Relaxed point defects in Y3ScO6 (R-3)

Each is one defect in a periodic cell, named by the atoms that it adds and removes. Nearby atoms may have rearranged, and its site needn't be the most stable one. Unless it was free, the lattice is the bulk crystal's, which may come from another functional.

Sc in place of one O atom (O47Sc9Y24, charge -1), loosely relaxed in r2SCAN:
80
Lattice="0 0 -10.9561 -9.4436 5.4522 -3.652 9.4436 5.4522 -3.652" pbc="T T T"
O 0.611 9.4 -17.043
Y -1.396 9.138 -15.98
O 2.846 8.419 -15.446
O 4.013 4.42 -13.87
O -5.441 4.452 -13.852
O -1.127 9.257 -13.795
O 7.788 5.693 -13.496
O 0.59 3.84 -13.373
O -1.624 5.635 -13.252
O 0.993 6.707 -13.304
Y 2.347 8.511 -13.277
Y -3.849 5.987 -13.201
Y 5.593 5.993 -13.219
Y -7.171 5.142 -12.386
Y 2.32 5.107 -12.408
O 3.678 6.873 -12.389
O -5.747 6.876 -12.292
Y -0.863 7.6 -12.348
O -3.104 7.926 -12.262
Y -1.509 3.647 -12.241
O 5.884 4.215 -11.752
O 2.982 2.995 -11.708
O -3.623 4.201 -11.678
O 0.752 9.142 -11.75
Sc -4.719 8.15 -10.965
Sc 4.607 8.155 -11.016
O -7.56 5.211 -10.216
O 1.823 5.214 -10.241
O -0.738 7.137 -10.182
O -1.142 3.955 -10.143
O 1.02 1.329 -9.852
O 5.149 6.531 -9.794
Y 2.411 3.068 -9.584
Y 6.196 4.573 -9.598
O -4.095 6.64 -9.617
O 3.087 8.383 -9.62
Y 0.879 8.705 -9.617
Y -3.277 4.553 -9.475
Sc -0.012 5.44 -9.135
Y -0.853 2.067 -8.765
O -5.381 4.216 -8.709
Y -6.184 6.312 -8.701
Y 3.241 6.29 -8.715
Y -2.383 7.829 -8.708
O -1.02 9.612 -8.739
O 4.096 4.219 -8.601
O -3.074 2.462 -8.541
O 0.733 3.702 -8.122
O -1.823 5.69 -8.052
O 7.656 5.855 -8.106
O 1.105 6.916 -8.086
Sc -0.016 10.89 -7.426
O 3.614 6.678 -6.559
O -5.737 6.676 -6.54
O -2.82 7.976 -6.543
O -3.803 4.155 -6.215
O 3.124 2.934 -5.982
Y 0.938 3.321 -6.012
O 5.711 3.995 -5.996
Y -2.309 5.805 -5.891
Y 7.037 5.757 -5.936
Y 1.452 7.315 -5.939
Sc -0.042 0.042 -5.681
Y -2.568 2.393 -5.506
Sc -4.637 8.18 -5.493
Y -5.553 4.884 -5.065
Y 3.842 4.906 -5.064
O -7.779 5.177 -5.013
O 1.631 5.244 -4.986
O -0.59 7 -4.98
O -1.055 4.096 -4.947
O 1.191 1.518 -4.361
O -3.946 6.46 -4.401
O 5.438 6.48 -4.45
Sc -0.656 2.311 -3.696
Sc -0.006 5.436 -3.68
O -2.783 2.557 -2.963
Y 1.646 1.81 -2.143
Sc -4.711 2.741 -1.891
O -0.602 1.5 -1.556

Sc in place of one O atom (O47Sc9Y24, charge -3, atomic moments summing to 1.6 μB), loosely relaxed in r2SCAN:
80
Lattice="0 0 -10.9561 -9.4436 5.4522 -3.652 9.4436 5.4522 -3.652" pbc="T T T"
O 0.588 9.362 -16.908
Y -1.446 9.026 -15.984
O 2.813 8.359 -15.416
Sc 0.015 5.412 -14.54
O -5.481 4.405 -13.877
O -1.121 9.356 -13.829
O -1.641 5.671 -13.294
Y 5.666 5.995 -13.296
O 1.037 6.686 -13.256
Y 2.379 8.503 -13.256
Y -3.875 5.944 -13.226
O 0.648 3.885 -13.149
O 7.846 5.647 -13.011
Y -1.597 3.52 -12.488
Y -7.172 5.116 -12.401
Y 2.451 5.091 -12.392
Y -0.872 7.609 -12.362
O -3.086 7.925 -12.387
O 3.77 6.881 -12.347
O -5.628 6.737 -12.14
O 5.781 4.193 -11.792
O 0.768 9.087 -11.776
O 2.876 2.889 -11.714
O -3.683 4.176 -11.745
Sc 0.757 3.081 -10.995
Sc -4.578 8.185 -10.991
Sc -0.057 0.139 -10.93
O -1.085 4.073 -10.279
O 1.842 5.085 -10.189
O -7.6 5.164 -10.225
O -0.772 7.235 -10.178
O 5.306 6.681 -9.761
Y 6.162 4.574 -9.654
O 3.061 8.443 -9.738
Y -3.225 4.589 -9.625
O -4.041 6.661 -9.629
Y 0.799 8.872 -9.577
O 1.006 1.431 -9.535
Sc 0.006 5.486 -9.111
Y 2.484 3.092 -8.892
Sc 9.409 5.451 -8.928
Y -6.135 6.317 -8.884
Y 3.256 6.373 -8.772
O -3.101 2.54 -8.684
O -5.319 4.237 -8.736
Y -0.927 2.206 -8.607
Y -2.379 7.848 -8.632
O 4.264 4.384 -8.541
O -1.06 9.618 -8.462
O 7.4 5.602 -8.159
O 1.115 7.005 -8.116
O -1.859 5.668 -8.045
O 0.549 3.874 -7.868
Sc -4.727 2.756 -7.373
O -5.782 6.595 -6.654
O 3.53 6.68 -6.596
O -2.865 7.901 -6.491
O -0.785 1.717 -6.45
O 3.038 3.001 -6.273
O -3.716 4.001 -6.016
Y 7.152 5.758 -5.971
O 5.751 3.976 -5.902
Y -2.332 5.761 -5.884
Y 1.407 7.291 -5.939
Y 0.809 3.279 -5.82
Sc -4.779 8.132 -5.486
Sc 4.639 8.137 -5.497
Y -5.61 4.897 -5.077
Y 3.843 4.891 -5.136
Y -2.448 2.343 -5.05
O -1.064 4.137 -4.861
O -7.77 5.223 -4.857
O 1.624 5.206 -4.922
O -0.604 6.912 -4.948
O 1.3 1.527 -4.612
O 5.326 6.438 -4.457
O -4.006 6.42 -4.427
O 4.006 4.385 -2.961
O -3.018 2.418 -2.936
Y 1.454 1.684 -2.446

Sc in place of one O atom (O47Sc9Y24, charge +2, atomic moments summing to 0.6 μB), loosely relaxed in r2SCAN:
80
Lattice="0 0 -10.9561 -9.4436 5.4522 -3.652 9.4436 5.4522 -3.652" pbc="T T T"
Y -1.392 9.125 -16.046
O 2.78 8.47 -15.362
O 5.292 6.544 -15.276
Sc -0.01 5.506 -14.541
O -5.525 4.495 -13.859
O 3.95 4.465 -13.752
O -1.161 9.321 -13.826
O 7.78 5.698 -13.568
O 0.616 4.013 -13.168
O -1.647 5.708 -13.235
Y -3.889 6.029 -13.178
Y 5.566 6.027 -13.165
O 1.005 6.814 -13.217
Y 2.422 8.553 -13.173
Sc -4.815 2.81 -12.734
Sc 4.827 2.786 -12.738
Y -1.503 3.667 -12.352
Y -7.197 5.155 -12.398
Y -0.891 7.635 -12.278
Y 2.329 5.222 -12.241
O -5.78 6.895 -12.231
O 3.713 6.942 -12.216
O -3.111 7.956 -12.177
O -3.648 4.253 -11.694
O 5.931 4.279 -11.71
O 3.004 3.056 -11.624
O 0.712 9.264 -11.601
O -1.138 3.92 -10.194
O -7.486 5.255 -10.181
O 1.865 5.26 -10.102
O -0.684 7.104 -10.131
O 1.022 1.333 -9.911
O 5.383 6.645 -9.556
O -4.107 6.664 -9.582
Y 2.407 3.088 -9.514
Y 6.178 4.548 -9.528
Y -3.276 4.565 -9.517
O 3.142 8.365 -9.517
Y 0.964 8.459 -9.394
Sc -0.024 5.367 -9.082
O -0.979 9.73 -8.993
Y -0.871 2.126 -8.75
Y -2.395 7.845 -8.719
O -3.086 2.482 -8.58
O 4.136 4.231 -8.578
Y -6.156 6.34 -8.646
Y 3.333 6.29 -8.594
O -5.33 4.26 -8.521
O 0.714 3.654 -8.062
O -1.858 5.672 -8.044
O 7.667 5.677 -7.963
O 1.13 6.795 -7.971
Sc -4.688 2.721 -7.232
Sc 4.676 2.718 -7.243
O -0.817 1.821 -6.53
O 3.605 6.671 -6.452
O -5.765 6.791 -6.509
O -2.803 8.015 -6.549
O 0.629 9.354 -6.294
Sc -0.006 0.02 -6.057
O 3.032 2.942 -5.921
Y 0.82 3.302 -5.883
O -3.713 4.044 -5.921
O 5.631 4.003 -5.866
Y -2.309 5.823 -5.871
Y 1.449 7.282 -5.859
Y 6.78 5.852 -5.777
O -7.92 5.29 -5.346
Y -5.587 4.951 -5.073
Y -2.402 2.431 -4.967
O -1.023 4.193 -4.879
Y 3.753 4.886 -4.939
O 1.572 5.218 -4.917
O -0.603 7.025 -4.924
O -3.974 6.499 -4.397
O 1.058 1.442 -4.323
Sc -0.002 0.014 -3.3
O -2.961 2.519 -2.813
Y 1.689 2.112 -2.145
Sc -0.008 0.025 -0.144

Sc in place of one O atom (O47Sc9Y24, charge +4, atomic moments summing to 0.5 μB), relaxed in r2SCAN:
80
Lattice="0 0 -10.9561 -9.4436 5.4522 -3.652 9.4436 5.4522 -3.652" pbc="T T T"
O 0.644 9.333 -16.829
Sc 4.672 8.136 -16.374
Y -1.44 9.086 -15.936
O 2.88 8.349 -15.326
O 5.377 6.465 -15.224
O -5.456 4.379 -13.84
O 3.949 4.424 -13.768
O -1.184 9.473 -13.743
O 7.747 5.524 -13.496
O 0.598 3.873 -13.356
O -1.674 5.667 -13.444
O 1.007 6.672 -13.256
Y -3.9 5.999 -13.179
Y 2.409 8.441 -13.18
Y 5.539 5.91 -13.112
Sc 4.663 2.715 -12.758
Y -1.471 3.679 -12.444
Y -0.899 7.597 -12.362
Y -7.059 5.063 -12.282
Y 2.288 5.065 -12.288
O 3.734 6.833 -12.173
O -5.716 6.855 -12.172
O -3.103 7.926 -12.235
O -0.591 1.588 -11.884
O -3.634 4.215 -11.769
O 0.719 9.13 -11.759
O 2.845 2.917 -11.664
O 5.818 4.176 -11.681
Sc 4.723 8.13 -10.903
Sc -4.684 8.164 -10.878
O -1.171 4.102 -10.33
O -0.757 7.1 -10.174
O 1.831 5.121 -10.091
O -7.577 5.204 -10.137
O 1.134 1.165 -9.677
Y -3.345 4.596 -9.667
Y -0.82 2.068 -9.561
Y 6.093 4.49 -9.575
O -4.069 6.644 -9.559
O 3.158 8.36 -9.614
Y 0.904 8.631 -9.633
Y 2.451 2.983 -9.512
O 5.386 6.621 -9.516
Sc -9.35 5.407 -9.167
Sc 0.015 5.458 -9.156
O -5.295 4.169 -8.615
O 4.088 4.199 -8.555
Y -6.136 6.279 -8.623
Y 3.277 6.286 -8.635
Y -2.367 7.801 -8.632
O -0.922 9.522 -8.631
O -2.865 2.57 -8.517
O 1.115 6.895 -8.065
O 0.309 3.567 -8.03
O -1.857 5.498 -7.913
Sc 0.171 10.637 -7.317
Sc -1.617 3.575 -7.186
O -5.849 6.661 -6.482
O 3.612 6.65 -6.49
O -2.873 7.964 -6.476
O -0.908 1.71 -6.307
O -3.541 3.95 -6.034
O 3.129 2.898 -5.923
O 5.769 4.005 -5.857
Y 1.459 7.256 -5.898
Y 0.962 3.132 -5.793
Y -2.394 5.969 -5.659
Y 7.095 5.748 -5.461
O -1.029 4.15 -5.172
Y -5.601 4.859 -5.029
Y 3.833 4.879 -4.988
O -7.799 5.133 -5.04
O 1.609 5.158 -5.005
O -0.6 7.006 -4.9
Y -2.498 2.307 -4.787
O 1.132 1.413 -4.35
O -4.085 6.464 -4.363
Sc 0.055 5.444 -3.667
O -2.819 2.33 -2.702
Y 1.452 1.803 -2.183

Sc in place of one O atom (O47Sc9Y24, charge -2, atomic moments summing to 2.2 μB), loosely relaxed in r2SCAN:
80
Lattice="0 0 -10.9561 -9.4436 5.4522 -3.652 9.4436 5.4522 -3.652" pbc="T T T"
O 0.607 9.39 -17.082
Y -1.385 9.183 -15.963
O 2.802 8.43 -15.434
O 4.014 4.418 -13.857
O -5.445 4.45 -13.837
O -1.101 9.22 -13.783
O 7.774 5.67 -13.566
O 0.564 3.841 -13.375
O -1.634 5.628 -13.25
O 0.992 6.693 -13.306
Y 2.341 8.515 -13.269
Y -3.862 5.977 -13.18
Y 5.615 5.99 -13.165
Sc -4.716 2.754 -12.787
Y 2.322 5.107 -12.419
O 3.665 6.876 -12.382
Y -7.232 5.179 -12.347
O -5.75 6.879 -12.277
Y -0.863 7.59 -12.336
Y -1.517 3.637 -12.221
O -3.096 7.917 -12.239
O 2.965 2.996 -11.75
O 5.866 4.177 -11.736
O 0.766 9.112 -11.739
O -3.638 4.224 -11.625
Sc -4.721 8.159 -10.958
Sc 4.563 8.162 -11.002
O 1.846 5.238 -10.266
O -7.498 5.201 -10.164
O -0.729 7.124 -10.178
O -1.144 3.955 -10.124
O 1.066 1.344 -9.97
O 5.156 6.557 -9.782
Y 2.441 3.068 -9.613
Y 6.235 4.595 -9.593
O -4.097 6.646 -9.595
O 3.083 8.377 -9.584
Y 0.877 8.693 -9.617
Y -3.264 4.55 -9.426
Sc 0.007 5.427 -9.134
Y -0.805 2.037 -8.761
O -1.022 9.613 -8.777
O -5.383 4.214 -8.682
Y -6.19 6.315 -8.696
Y 3.258 6.279 -8.695
Y -2.379 7.838 -8.706
O 4.12 4.221 -8.61
O -3.097 2.466 -8.488
O 0.85 3.722 -8.18
O -1.811 5.724 -8.053
O 7.624 5.892 -8.097
O 1.115 6.9 -8.079
Sc -0.012 10.89 -7.453
O -5.751 6.662 -6.529
O 3.619 6.681 -6.54
O -2.824 7.969 -6.545
O -3.802 4.145 -6.212
Y 0.915 3.312 -6.055
O 3.123 2.94 -5.977
O 5.695 4.006 -5.98
Y -2.404 2.336 -5.882
Y -2.309 5.794 -5.893
Y 7.002 5.781 -5.923
Y 1.448 7.32 -5.937
Sc -0.049 0.068 -5.756
Sc -4.633 8.172 -5.496
O -7.779 5.175 -5.057
Y -5.55 4.873 -5.046
Y 3.827 4.907 -5.042
O 1.614 5.242 -4.985
O -0.598 6.999 -4.976
O -1.042 4.092 -4.939
O 1.174 1.536 -4.366
O -3.952 6.447 -4.395
O 5.398 6.476 -4.398
Sc -0.734 2.323 -3.728
Sc -0.021 5.444 -3.678
O -2.832 2.564 -2.807
Y 1.627 1.808 -2.163
O -0.61 1.494 -1.584

Sc in place of one O atom (O47Sc9Y24, charge -4, atomic moments summing to 0.9 μB), loosely relaxed in r2SCAN:
80
Lattice="0 0 -10.9561 -9.4436 5.4522 -3.652 9.4436 5.4522 -3.652" pbc="T T T"
O 0.587 9.35 -16.907
Y -1.445 9.021 -15.97
O 2.802 8.347 -15.423
Sc 0.01 5.41 -14.52
O -5.491 4.405 -13.881
O -1.123 9.343 -13.817
O -1.649 5.686 -13.282
Y 5.708 6.014 -13.32
Y 2.385 8.496 -13.258
Y -3.877 5.939 -13.22
O 1.041 6.683 -13.242
O 0.655 3.888 -13.147
O 7.864 5.634 -12.946
Y -1.587 3.499 -12.507
Y -7.176 5.11 -12.401
Y 2.471 5.085 -12.388
O 3.786 6.878 -12.363
Y -0.873 7.607 -12.352
O -3.093 7.925 -12.386
O -5.639 6.742 -12.144
O 2.871 2.872 -11.756
O -3.704 4.177 -11.751
O 5.775 4.191 -11.796
O 0.78 9.073 -11.782
Sc 0.755 3.069 -10.992
Sc -4.583 8.187 -10.993
Sc -0.081 0.161 -10.92
O -1.081 4.14 -10.307
O 1.865 5.087 -10.181
O -7.588 5.15 -10.228
O -0.775 7.258 -10.174
O 5.305 6.676 -9.763
Y 6.155 4.567 -9.66
O 3.064 8.443 -9.747
Y -3.21 4.587 -9.643
O -4.036 6.659 -9.644
Y 0.8 8.886 -9.583
O 1.03 1.416 -9.531
Sc 0.007 5.483 -9.117
Sc 9.409 5.45 -8.916
Y -6.126 6.307 -8.891
Y 2.454 3.105 -8.84
Y 3.257 6.379 -8.776
O -3.09 2.55 -8.681
O -5.312 4.233 -8.738
Y -0.907 2.243 -8.632
Y -2.382 7.849 -8.638
O 4.255 4.385 -8.541
O -1.065 9.625 -8.465
O 7.388 5.585 -8.159
O 1.119 7.022 -8.127
O -1.866 5.681 -8.045
O 0.536 3.926 -7.818
Sc -4.713 2.753 -7.381
O -5.77 6.588 -6.659
O 3.521 6.674 -6.603
O -2.863 7.906 -6.494
O -0.784 1.721 -6.445
O 3.033 2.999 -6.269
O -3.713 4 -6.015
Y 7.154 5.767 -5.964
O 5.745 3.978 -5.903
Y -2.331 5.76 -5.886
Y 1.402 7.277 -5.944
Y 0.794 3.269 -5.792
Sc -4.774 8.129 -5.494
Sc 4.639 8.137 -5.502
Y -5.605 4.893 -5.081
Y 3.832 4.887 -5.136
Y -2.44 2.334 -5.047
O -7.77 5.221 -4.857
O 1.62 5.201 -4.913
O -0.604 6.909 -4.949
O -1.079 4.146 -4.845
O 1.323 1.511 -4.616
O 5.299 6.429 -4.476
O -4.002 6.417 -4.425
O 4.014 4.382 -2.97
O -3.046 2.409 -2.946
Y 1.434 1.676 -2.451

One interstitial Sc atom (O108Sc19Y54, charge +3), relaxed in r2SCAN:
181
Lattice="4.7218 -8.1784 10.9561 -9.4436 0 10.9561 -4.7218 -8.1784 -10.9561" pbc="T T T"
Sc -4.721 -8.179 -10.88
Sc -4.721 -8.179 -7.785
O -5.757 -9.535 -6.631
O -3.029 -8.398 -6.63
O -5.377 -6.604 -6.63
Sc -4.721 -8.179 -5.056
O -3.983 -9.91 -4.369
O -6.589 -7.953 -4.369
O -3.591 -6.674 -4.369
O -1.625 -10.665 -2.329
O -8.422 -9.617 -2.33
O -4.116 -4.255 -2.329
Y -3.845 -10.386 -2.194
Y -7.07 -7.834 -2.194
Y -3.247 -6.317 -2.194
Y -1.464 -12.728 -1.431
Y -7.109 -11.257 -1.389
Y -10.289 -8.725 -1.431
Y -0.862 -8.708 -1.389
Y -6.193 -4.572 -1.389
Y -2.41 -3.084 -1.431
O -5.732 -9.474 -1.319
O -3.094 -8.407 -1.319
O -5.337 -6.657 -1.319
O -0.615 -14.83 -1.136
O -12.534 -8.409 -1.135
O -1.014 -1.298 -1.135
O -3.615 -12.148 -0.77
O -8.711 -7.152 -0.77
O -1.837 -5.237 -0.77
Sc -4.721 -8.179 0.001
O -1.131 -12.267 0.702
O -10.056 -9.244 0.702
O -2.976 -3.026 0.702
O -7.556 -11.151 0.776
O -0.73 -9.148 0.776
O -5.877 -4.238 0.776
O -4.122 -9.682 1.327
O -6.322 -7.946 1.327
O -3.719 -6.909 1.327
Y -3.329 -11.727 1.371
Y -8.489 -7.611 1.371
Y -2.345 -5.2 1.371
O -1.545 -16.133 1.648
O -13.198 -6.953 1.648
O 0.579 -1.452 1.648
Sc -9.362 -10.97 1.824
Sc 0.016 -10.803 1.824
Sc -4.817 -2.765 1.824
Y -0.966 -13.868 2.148
Y -11.526 -8.586 2.147
Y -1.671 -2.083 2.147
O -3.127 -13.802 2.308
O -5.345 -12.099 2.35
Y -6.177 -10.019 2.282
Y -2.4 -8.52 2.282
O -10.388 -6.748 2.308
Y -5.586 -5.998 2.282
O -0.649 -3.987 2.308
O -1.015 -6.76 2.35
O -7.803 -5.679 2.35
O -8.682 -12.64 2.902
O 0.685 -12.551 2.896
O -11.211 -10.675 2.896
O -1.864 -10.701 2.881
O -8.334 -9.393 2.881
O 1.123 -9.379 2.902
O -3.966 -4.443 2.881
O -6.604 -2.518 2.902
O -3.638 -1.311 2.896
Sc -4.741 -13.602 3.673
Sc -0.015 -5.485 3.673
Sc -9.407 -5.45 3.673
O -5.846 -9.663 4.436
O -2.874 -8.411 4.436
O -5.444 -6.463 4.436
O -4.091 -15.149 4.961
O -6.347 -13.402 5.001
Y 0.895 -13.068 5.039
O -3.72 -12.344 5.004
Y -11.763 -10.598 5.039
O -8.828 -6.963 5.005
O 0.615 -6.975 5.001
O -11.072 -5.24 4.961
O -1.615 -5.23 5.005
O -8.431 -4.16 5.001
O 1 -4.149 4.961
Y -3.295 -0.871 5.039
Y -8.574 -13.093 5.075
Y -2.337 -10.568 5.055
Y 1.46 -9.059 5.075
Y -7.982 -9.049 5.055
Y -3.844 -4.92 5.055
Y -7.05 -2.386 5.075
Sc -4.721 -8.179 5.505
Y -6.189 -15.471 5.922
Y -2.435 -13.945 5.942
Y -5.61 -11.436 5.937
Y -10.857 -7.276 5.943
Y -1.457 -7.32 5.937
Y -7.097 -5.781 5.937
Y 2.328 -5.805 5.922
Y -10.302 -3.261 5.922
Y -0.871 -3.316 5.942
O -10.47 -12.191 5.993
O -0.999 -12.24 5.956
O 1.628 -11.152 5.994
O -7.837 -11.12 5.984
O -10.099 -9.372 5.956
O -0.616 -9.407 5.984
O -5.71 -4.01 5.984
O -3.065 -2.925 5.956
O -5.32 -1.194 5.993
O -3.995 -9.899 6.555
O -6.574 -7.948 6.555
O -3.594 -6.69 6.555
Sc -9.444 -10.89 7.306
Sc -0.012 -10.914 7.306
Sc -4.707 -2.733 7.306
O -5.877 -15.125 8.1
O -2.902 -13.851 8.072
O -5.483 -11.922 8.099
O -1.099 -6.967 8.099
O -10.543 -6.918 8.072
O 1.872 -5.707 8.1
O -7.582 -5.648 8.099
O -0.718 -3.767 8.072
O -10.159 -3.705 8.1
O -8.836 -12.438 8.615
O -1.623 -10.686 8.633
O -8.441 -9.609 8.632
O 1.025 -9.613 8.615
O -4.099 -4.243 8.633
O -6.352 -2.485 8.615
Y -7.994 -14.506 8.74
Y -3.859 -10.356 8.717
Y 2.395 -7.851 8.74
Y -7.038 -7.837 8.717
Y -3.267 -6.344 8.717
Y -8.564 -2.181 8.74
Sc -4.747 -13.615 9.149
Sc -0.001 -5.484 9.149
Sc -9.415 -5.439 9.149
Y -7.132 -11.232 9.582
Y -0.872 -8.74 9.582
Y -6.16 -4.565 9.582
O -5.739 -9.471 9.653
O -3.093 -8.414 9.653
O -5.332 -6.652 9.653
O -6.612 -13.426 10.248
O -3.622 -12.146 10.198
O 0.769 -7.193 10.248
O -8.706 -7.147 10.198
O -1.835 -5.244 10.198
O -8.32 -3.918 10.248
Sc -4.721 -8.179 10.967
O -7.587 -11.121 11.753
O -0.741 -9.191 11.753
O -5.835 -4.226 11.753
O -4.116 -9.702 12.292
O -6.343 -7.942 12.293
O -3.705 -6.893 12.292
Y -7.04 -13.272 12.414
Y -3.295 -11.788 12.357
Y -8.559 -7.609 12.357
Y 0.85 -7.641 12.413
Y -2.309 -5.14 12.357
Y -7.973 -3.624 12.414
Y -6.169 -10.007 13.234
Y -2.414 -8.52 13.234
Y -5.58 -6.011 13.234
O -5.352 -12.119 13.314
O -0.994 -6.756 13.314
O -7.817 -5.663 13.314
O -5.838 -9.672 15.402
O -2.87 -8.4 15.402
O -5.456 -6.465 15.402
Sc -4.721 -8.179 16.459
O -3.99 -9.881 17.537
O -6.561 -7.961 17.537
O -3.612 -6.695 17.537

One O vacancy (O107Sc18Y54, charge +2), relaxed in r2SCAN:
179
Lattice="4.7218 -8.1784 10.9561 -9.4436 0 10.9561 -4.7218 -8.1784 -10.9561" pbc="T T T"
O -5.816 -9.626 -6.511
O -2.93 -8.421 -6.54
Sc -4.638 -8.365 -5.338
O -6.508 -7.792 -4.516
O -3.688 -6.642 -4.549
O -3.976 -9.94 -4.378
O -1.639 -10.659 -2.359
O -8.422 -9.597 -2.372
O -4.125 -4.249 -2.362
Y -7.058 -7.837 -2.257
Y -3.288 -6.324 -2.299
Y -3.863 -10.383 -2.2
Y -1.477 -12.736 -1.49
Y -7.128 -11.247 -1.404
Y -10.315 -8.73 -1.411
Y -0.892 -8.709 -1.414
O -12.547 -8.425 -1.353
O -5.352 -6.649 -1.352
Y -6.179 -4.559 -1.357
Y -2.4 -3.07 -1.415
O -1.009 -1.307 -1.357
O -5.749 -9.455 -1.344
O -3.119 -8.391 -1.35
O -0.639 -14.82 -1.234
O -3.615 -12.153 -0.775
O -8.704 -7.177 -0.771
O -1.88 -5.241 -0.802
Sc -4.735 -8.157 -0.013
O -1.126 -12.333 0.668
O -7.59 -11.132 0.757
O -10.181 -9.195 0.754
O -0.732 -9.199 0.757
O -5.834 -4.209 0.778
O -2.865 -2.944 0.757
O -4.113 -9.696 1.28
O -6.346 -7.948 1.314
O -3.722 -6.883 1.308
Y -3.295 -11.763 1.382
Y -8.57 -7.644 1.394
Y -2.33 -5.117 1.376
Sc -9.438 -10.915 1.812
Sc -0.019 -10.865 1.824
Sc -4.715 -2.729 1.835
Y -0.878 -14.106 1.857
Y -6.182 -10.022 2.246
Y -11.831 -8.54 2.241
Y -2.409 -8.502 2.241
O -5.321 -12.114 2.319
O -1.013 -6.75 2.313
Y -5.594 -5.996 2.262
O -7.818 -5.681 2.318
O -0.621 -3.943 2.336
Y -1.451 -1.867 2.262
O -3.022 -13.859 2.382
O -10.451 -6.762 2.361
O 0.583 -12.776 2.92
O -8.711 -12.62 2.881
O -11.287 -10.694 2.88
O -1.869 -10.681 2.858
O -8.326 -9.416 2.871
O 1.105 -9.441 2.893
O -3.98 -4.443 2.881
O -6.56 -2.493 2.886
O -3.588 -1.235 2.907
Sc -0.006 -5.471 3.641
Sc -9.408 -5.447 3.646
Sc -4.728 -13.621 3.656
O -5.842 -9.668 4.408
O -2.878 -8.411 4.404
O -5.453 -6.468 4.417
O -4.101 -15.125 4.999
O -6.346 -13.4 4.976
Y -8.574 -13.091 5.045
O -3.752 -12.309 4.994
Y -11.739 -10.618 5.022
Y -2.347 -10.557 5.018
Y -7.985 -9.052 5.03
O -8.825 -6.967 4.974
O 0.607 -6.984 4.973
O -11.037 -5.199 4.968
O -1.625 -5.247 4.979
Y -3.852 -4.919 5.043
O -8.412 -4.154 4.966
O 1.006 -4.17 4.966
Y -7.027 -2.382 5.042
Y 0.981 -12.967 5.075
Y 1.46 -9.045 5.053
Y -3.272 -0.865 5.056
Sc -4.727 -8.181 5.479
Y -6.194 -15.471 5.918
O -1.004 -12.288 5.894
Y -5.625 -11.426 5.923
Y -10.881 -7.296 5.864
Y -1.465 -7.319 5.907
Y -7.106 -5.789 5.911
Y 2.324 -5.806 5.896
Y -0.886 -3.337 5.914
Y -10.266 -3.244 5.899
O -10.456 -12.208 5.992
O -7.837 -11.121 5.964
O 1.641 -11.119 5.995
O -10.07 -9.382 5.95
O -0.626 -9.421 5.957
O -5.719 -4.018 5.975
O -3.083 -2.946 5.969
O -5.326 -1.194 5.984
Y -2.562 -13.862 6.065
O -3.996 -9.893 6.543
O -6.573 -7.963 6.537
O -3.604 -6.696 6.534
Sc -9.436 -10.887 7.291
Sc -0.029 -10.901 7.31
Sc -4.719 -2.735 7.294
O -10.603 -6.938 8.02
O -5.848 -15.106 8.085
O -2.92 -13.825 8.132
O -5.478 -11.919 8.091
O -1.121 -6.962 8.069
O -7.601 -5.68 8.065
O 1.838 -5.69 8.058
O -10.175 -3.743 8.052
O -0.738 -3.75 8.069
O -8.831 -12.424 8.606
O -1.64 -10.695 8.606
O -8.448 -9.612 8.631
O 0.99 -9.62 8.603
O -4.104 -4.248 8.618
O -6.335 -2.508 8.619
Y -8 -14.511 8.713
Y -3.873 -10.361 8.709
Y -7.053 -7.846 8.698
Y 2.387 -7.847 8.708
Y -3.274 -6.341 8.697
Y -8.558 -2.208 8.678
Sc -9.453 -5.454 9.111
Sc -0.018 -5.474 9.128
Sc -4.761 -13.619 9.186
Y -7.143 -11.238 9.585
Y -0.882 -8.727 9.567
O -3.103 -8.417 9.638
O -5.34 -6.667 9.629
Y -6.176 -4.583 9.554
O -5.751 -9.479 9.657
O -6.589 -13.41 10.221
O -3.612 -12.13 10.213
O -8.738 -7.166 10.174
O 0.727 -7.174 10.198
O -1.855 -5.236 10.184
O -8.335 -3.975 10.18
Sc -9.423 -0.081 10.923
Sc -4.725 -8.178 10.958
O -0.723 -9.192 11.729
O -5.841 -4.224 11.715
O -7.615 -11.171 11.774
O -8.404 -15.097 12.222
O -4.107 -9.693 12.289
O -6.355 -7.955 12.276
O 3.102 -7.981 12.259
Y -8.573 -7.633 12.336
O -3.71 -6.886 12.276
Y -2.328 -5.119 12.346
Y -7.989 -3.628 12.341
O -8.828 -1.545 12.28
Y -7.025 -13.319 12.373
Y -3.263 -11.771 12.369
Y 0.867 -7.656 12.362
Y -6.169 -10.019 13.212
Y -2.395 -8.508 13.213
Y -5.592 -5.999 13.207
O -5.34 -12.112 13.298
O -0.987 -6.738 13.287
O -7.824 -5.69 13.284
O -5.843 -9.662 15.371
O -2.866 -8.389 15.374
O -5.455 -6.467 15.372
Sc -4.716 -8.172 16.43
O -3.971 -9.89 17.482
O -6.568 -7.959 17.501
O -3.612 -6.687 17.506
